Relaxed structures from a DFT study of these cases:
- a (110) superlattice of rock-salt MgO and BeO; 7 and 1 cation planes in turn, stress-free
- wurtzite BeO; stress-free

They can include metastable forms, forms that only their symmetry keeps from distorting, and reference structures, such as a clean host or a free molecule. Many lattices were held, and may come from another functional. Learned potentials proposed many of the starting structures, and made any amorphous part.

A crystal, started in the rock salt structure (BeMg7O8), loosely relaxed in PBEsol with the lattice free:
{"group": "Pmc2_1", "cell": {"a": 11.731, "b": 4.227, "c": 5.945}, "sites": [["Be", "2b", 0.5, 0.4134, 0.8681], ["Mg", "2a", 0, 0.5, 0.2408], ["Mg", "4c", 0.1263, 0.001, 0.9908], ["Mg", "4c", 0.2549, 0.4991, 0.2385], ["Mg", "4c", 0.3778, 0.0204, 0.5064], ["O", "2a", 0, 0, 0.7408], ["O", "2b", 0.5, 0.0597, 0.7667], ["O", "4c", 0.1274, 0.4992, 0.4907], ["O", "4c", 0.2522, 0.0009, 0.2428], ["O", "4c", 0.3805, 0.4924, 0.9802]]}

A crystal, started in the rock salt structure (BeMg7O8), relaxed in PBEsol with the lattice free:
{"group": "Pm", "cell": {"a": 2.973, "b": 11.731, "c": 4.228, "beta": 90.88}, "sites": [["Be", "1a", 0.739, 0, 0.4251], ["Mg", "1b", 0.4791, 0.5, 0.5035], ["Mg", "2c", 0.0112, 0.1223, 0.9957], ["Mg", "2c", 0.474, 0.2449, 0.5029], ["Mg", "2c", 0.9791, 0.3738, 0.0035], ["O", "1a", 0.5292, 0, 0.0711], ["O", "1b", 0.4791, 0.5, 0.0035], ["O", "2c", 0.4835, 0.2479, 0.0037], ["O", "2c", 0.9568, 0.1195, 0.5124], ["O", "2c", 0.9789, 0.3726, 0.5035]]}

A crystal, started in the rock salt structure (BeMg7O8), relaxed in r2SCAN+rVV10 with the lattice free:
{"group": "Pm", "cell": {"a": 2.957, "b": 11.67, "c": 4.205, "beta": 90.9}, "sites": [["Be", "1a", 0.7431, 0, 0.4241], ["Mg", "1b", 0.4787, 0.5, 0.5037], ["Mg", "2c", 0.0105, 0.1226, 0.9957], ["Mg", "2c", 0.4737, 0.245, 0.5031], ["Mg", "2c", 0.9789, 0.3738, 0.0037], ["O", "1a", 0.5291, 0, 0.0706], ["O", "1b", 0.4787, 0.5, 0.0037], ["O", "2c", 0.4833, 0.248, 0.0039], ["O", "2c", 0.957, 0.1197, 0.5122], ["O", "2c", 0.9785, 0.3727, 0.5037]]}

A crystal, started in the rock salt structure (BeMg7O8), relaxed in LDA with the lattice free:
{"group": "Pm", "cell": {"a": 2.938, "b": 11.601, "c": 4.175, "beta": 90.85}, "sites": [["Be", "1a", 0.7343, 0, 0.4262], ["Mg", "1b", 0.4796, 0.5, 0.5036], ["Mg", "2c", 0.0108, 0.1223, 0.9963], ["Mg", "2c", 0.4741, 0.245, 0.5031], ["Mg", "2c", 0.9798, 0.3738, 0.0036], ["O", "1a", 0.5271, 0, 0.0695], ["O", "1b", 0.4796, 0.5, 0.0036], ["O", "2c", 0.4844, 0.2479, 0.0038], ["O", "2c", 0.958, 0.1195, 0.5116], ["O", "2c", 0.9792, 0.3727, 0.5036]]}
